Relaxed structures: I4/mmm Ba2ZnN2(001) on F-43m CdS(100)

2 cells of Ba2ZnN2(001) on 2 of CdS(100), with [110] along [001]; the film is strained by +0.0% and +0.0% in the plane and +0.3% along its normal. The learned potential PET-MAD placed the film on the substrate, for up to three pairs of terminations. DFT then relaxed up to 6 Å on each side of the interface, with the rest of the substrate held and the rest of the film rigid, and the same atoms of each slab alone.

The interface (16 Ba, 16 Cd, 16 N, 16 S and 8 Zn atoms), relaxed in r2SCAN+rVV10:
72
Lattice="4.1451 4.1451 0 -4.1451 4.1451 0 0 0 60.48" pbc="T T F"
Cd 0.002 8.282 6.675
S -1.817 4.143 6.876
S 1.823 4.144 6.879
Cd -2.072 2.071 8.369
Cd -2.072 6.214 8.366
S 0.001 2.061 9.851
S 0 6.23 9.851
Cd 0 0 11.301
Cd 0 4.145 11.301
S -2.072 4.145 12.767
S 2.072 4.145 12.767
Cd -2.072 2.072 14.232
Cd 2.073 2.073 14.232
S 0 2.072 15.698
S 0 6.218 15.698
Cd 0 0 17.163
Cd 0 4.145 17.163
S -2.072 4.145 18.629
S 2.072 4.145 18.629
Cd -2.072 2.072 20.094
Cd 2.072 2.072 20.094
S 0 2.072 21.559
S 0 6.218 21.559
Cd 0 0 23.025
Cd 0 4.145 23.025
S -2.064 4.142 24.478
S 2.064 4.142 24.476
Cd -2.066 2.068 25.929
Cd -2.066 6.216 25.929
S 0.006 1.854 27.427
S 0.006 6.427 27.428
Cd -0.028 4.141 28.288
Ba 2.129 6.156 30.18
Ba -2.019 6.266 30.181
N -0.21 4.129 30.44
N 3.647 4.133 30.823
Zn 0.099 4.152 32.249
Zn -4.067 4.154 32.508
N 0.254 4.163 34.048
Ba -1.869 2.093 34.34
N -3.74 4.166 34.289
Ba -1.869 6.226 34.338
Ba -3.929 4.161 36.797
Ba 0.216 4.161 36.797
N -1.857 2.088 36.984
N -1.857 6.233 36.984
Zn -1.857 2.088 38.81
Zn -1.857 6.233 38.81
N -1.857 2.088 40.635
N -1.857 6.233 40.635
Ba -3.929 4.161 40.823
Ba 0.216 4.161 40.823
Ba -1.857 2.088 43.273
Ba -1.857 6.233 43.273
N -3.93 4.16 43.46
N 0.216 4.16 43.46
Zn -3.929 4.161 45.286
Zn 0.216 4.161 45.286
N -3.93 4.16 47.111
N 0.216 4.16 47.111
Ba -1.857 2.088 47.299
Ba -1.857 6.233 47.299
Ba -3.932 4.16 49.73
Ba 0.213 4.16 49.73
N -1.861 2.094 49.874
N -1.861 6.239 49.874
Zn -1.854 2.088 51.691
Zn -1.854 6.233 51.691
N -1.847 2.086 53.497
N -1.847 6.231 53.497
Ba -3.919 4.159 53.884
Ba 0.226 4.159 53.884

The strained slab of I4/mmm Ba2ZnN2(001) alone (16 Ba, 16 N and 8 Zn atoms), relaxed in r2SCAN+rVV10:
40
Lattice="4.1451 4.1451 0 -4.1451 4.1451 0 0 0 38.4" pbc="T T F"
Ba -1.978 2.069 7.42
Ba -1.978 6.214 7.42
N -0.267 4.13 7.747
N 3.878 4.13 7.748
Zn -4.033 4.151 9.522
Zn 0.112 4.151 9.522
N -3.824 4.163 11.329
N 0.322 4.163 11.329
Ba -1.848 2.086 11.502
Ba -1.848 6.231 11.503
Ba -3.899 4.16 13.943
Ba 0.246 4.16 13.943
N -1.827 2.087 14.13
N -1.827 6.232 14.13
Zn -1.827 2.087 15.956
Zn -1.827 6.232 15.956
N -1.827 2.087 17.782
N -1.827 6.232 17.782
Ba -3.899 4.16 17.969
Ba 0.245 4.16 17.969
Ba -1.827 2.087 20.419
Ba -1.827 6.232 20.419
N -3.899 4.16 20.606
N 0.246 4.16 20.606
Zn -3.899 4.16 22.432
Zn 0.245 4.16 22.432
N -3.899 4.16 24.258
N 0.246 4.16 24.258
Ba -1.827 2.087 24.445
Ba -1.827 6.232 24.445
Ba -3.902 4.159 26.876
Ba 0.243 4.159 26.876
N -1.831 2.093 27.02
N -1.831 6.238 27.02
Zn -1.824 2.087 28.837
Zn -1.824 6.233 28.837
N -1.817 2.085 30.643
N -1.817 6.23 30.643
Ba -3.889 4.158 31.03
Ba 0.256 4.158 31.03

The interface (16 Ba, 16 Cd, 16 N, 16 S and 8 Zn atoms), relaxed in r2SCAN+rVV10:
72
Lattice="4.1451 4.1451 0 -4.1451 4.1451 0 0 0 61.44" pbc="T T F"
S 1.972 4.136 6.719
Cd 2.097 2.537 8.477
Cd 2.101 5.748 8.466
S 0.008 2.068 9.88
S 0.016 6.221 9.877
Cd -0.021 4.146 11.349
Cd -4.126 4.144 11.354
S -2.072 4.145 12.807
S 2.072 4.145 12.807
Cd -2.072 2.072 14.272
Cd 2.073 2.073 14.272
S 0 2.072 15.738
S 0 6.218 15.738
Cd 0 0 17.203
Cd 0 4.145 17.203
S -2.072 4.145 18.669
S 2.072 4.145 18.669
Cd -2.072 2.072 20.134
Cd 2.072 2.072 20.134
S 0 2.072 21.6
S 0 6.218 21.6
Cd 0 0 23.065
Cd 0 4.145 23.065
S -2.072 4.145 24.531
S 2.072 4.145 24.531
Cd -2.051 2.094 25.991
Cd -2.049 6.196 25.995
S 0 1.804 27.447
S 0.005 6.479 27.45
Cd 0.449 4.138 28.193
Cd 2.976 4.143 29.07
S -1.452 4.136 30.087
Ba 0.802 6.131 31.009
Ba 0.8 2.135 31.057
N 3.299 4.205 31.445
N -0.973 4.276 31.743
Zn 2.821 3.991 33.192
Zn -1.649 3.89 33.37
N 2.464 3.83 34.974
N -1.749 3.791 35.147
Ba 0.453 5.915 35.238
Ba 0.466 1.817 35.251
Ba -1.619 3.86 37.693
Ba 2.526 3.86 37.693
N 0.454 1.787 37.88
N 0.454 5.932 37.88
Zn 0.454 1.787 39.706
Zn 0.454 5.932 39.706
N 0.454 1.787 41.532
N 0.454 5.932 41.532
Ba -1.619 3.86 41.719
Ba 2.526 3.86 41.719
Ba 0.454 1.787 44.169
Ba 0.454 5.932 44.169
N -1.619 3.86 44.356
N 2.526 3.86 44.356
Zn -1.619 3.86 46.182
Zn 2.526 3.86 46.182
N -1.619 3.859 48.008
N 2.526 3.859 48.008
Ba 0.454 1.787 48.195
Ba 0.454 5.932 48.195
Ba -1.621 3.859 50.626
Ba 2.524 3.859 50.626
N 0.45 1.793 50.77
N 0.45 5.938 50.77
Zn 0.457 1.787 52.587
Zn 0.457 5.932 52.587
N 0.464 1.785 54.393
N 0.464 5.93 54.393
Ba -1.608 3.858 54.78
Ba 2.537 3.858 54.78
